Relaxed point defects in Zr15Hf5SO37 (P1)

Each is one defect in a periodic cell, named by the atoms that it adds and removes. Nearby atoms may have rearranged, and its site needn't be the most stable one. Unless it was free, the lattice is the bulk crystal's, which may come from another functional.

One Zr vacancy (Hf10O74S2Zr29), relaxed in r2SCANh:
115
Lattice="7.8044 8.5543 -0.0045 -3.9699 3.7294 10.3015 8.2996 -8.6714 -0.0196" pbc="T T T"
O 2.106 2.065 0.233
O 5.131 2.487 0.152
O 13.137 2.567 0.164
Zr 6.161 4.374 0.187
Zr 6.265 -4.188 0.28
O 10.268 2.033 0.299
O 15.132 0.508 0.453
Hf 12.42 -1.588 0.836
O 8.18 -3.295 0.926
Hf 4.317 -1.491 0.893
O 7.949 5.243 0.927
Hf 7.92 -1.301 1.01
O 12.108 0.426 1.193
O 3.887 0.519 1.2
Hf 7.562 7.324 1.207
O 4.577 5.025 1.363
O 4.945 -3.403 1.561
Zr 13.849 1.411 1.812
O 10.263 -4.686 1.907
O 10.05 3.944 1.944
O 6.959 -5.276 2.019
O 6.208 -0.479 1.97
O 9.236 -0.12 2.047
Zr 5.583 1.599 1.966
O 6.692 3.296 2.021
O 1.169 -0.075 2.141
Zr 2.201 1.708 2.246
Zr 10.317 1.684 2.277
O 11.374 -1.932 2.615
O 3.314 -1.843 2.666
Zr 8.444 -4.24 2.915
O 4.056 2.599 2.944
O 12.133 2.558 2.962
Zr 8.194 4.337 2.968
O 8.039 -2.127 3.197
Zr 3.684 4.772 3.201
O 7.82 6.474 3.194
Zr 3.886 -3.89 3.262
O 8.831 2.371 3.542
O 0.783 2.444 3.556
Zr 9.877 -1.199 3.815
Zr 1.848 -1.16 3.906
O 14.217 1.088 3.884
O 2.844 0.639 4.022
O 10.917 0.55 3.981
O 6.085 1.207 3.984
O 5.161 5.758 4.135
O 5.391 -2.819 4.206
O 1.819 5.247 4.247
Zr 6.413 -1.011 4.284
O 9.879 5.143 4.298
Zr 6.16 7.573 4.303
O 7.17 3.959 4.737
O 7.513 -4.619 4.763
O 0.175 -0.05 5.031
O 8.184 -0.094 4.966
Zr 12.384 1.585 4.983
Zr 4.28 1.688 5.049
O 11.984 3.711 5.236
O 3.828 3.754 5.229
Zr 7.781 2.027 5.314
Zr -0.201 2.067 5.302
O 4.926 -0.338 5.57
O 4.707 8.287 5.571
Zr 5.991 -3.92 5.95
O 10.223 -1.484 5.915
O 6.994 -2.094 6.049
O 2.265 -1.445 5.979
O 6.805 6.446 6.023
Zr 5.682 4.691 6.062
Hf 2.198 5.005 6.208
O -2.045 2.452 6.329
O 9.282 3.045 6.327
Hf 10.272 4.824 6.344
O 5.896 2.426 6.356
O 1.33 3.11 6.448
O 11.336 1.239 6.737
O 3.962 5.792 6.729
O 3.283 1.331 6.846
O 4.262 -2.943 7.038
Zr 8.47 -1.033 7.011
Zr 8.221 7.476 7.032
Zr 3.919 -0.666 7.299
O -0.013 1.079 7.337
O 8.052 1.054 7.29
Zr 3.656 7.865 7.298
O 0.852 5.598 7.629
O 8.981 5.578 7.683
Hf 9.861 1.917 8
O 6.379 4.359 7.965
O 6.343 -4.318 8.05
Hf 1.719 1.844 8.066
O 5.401 0.337 8.323
O 5.106 8.892 8.349
O 2.01 -0.197 8.413
Hf -1.687 2.129 8.432
O 1.821 8.413 8.389
Hf 6.261 2.273 8.461
O 7.535 -1.418 8.792
O 7.218 7.161 8.758
Zr 4.373 -4.165 8.933
O 8.242 3.016 9.14
O 0.188 3.116 9.116
Zr 7.802 5.131 9.375
Zr -0.25 5.221 9.385
S 4.09 -1.831 9.542
O 4.683 2.82 9.545
S 3.82 6.415 9.45
O 4.604 11.302 9.651
Zr 6.19 -0.674 10.078
O 10.26 1.648 10.126
O 2.161 1.765 10.108
Zr 5.816 7.784 10.092
O -1.013 1.143 10.166
O 6.872 1.243 10.23
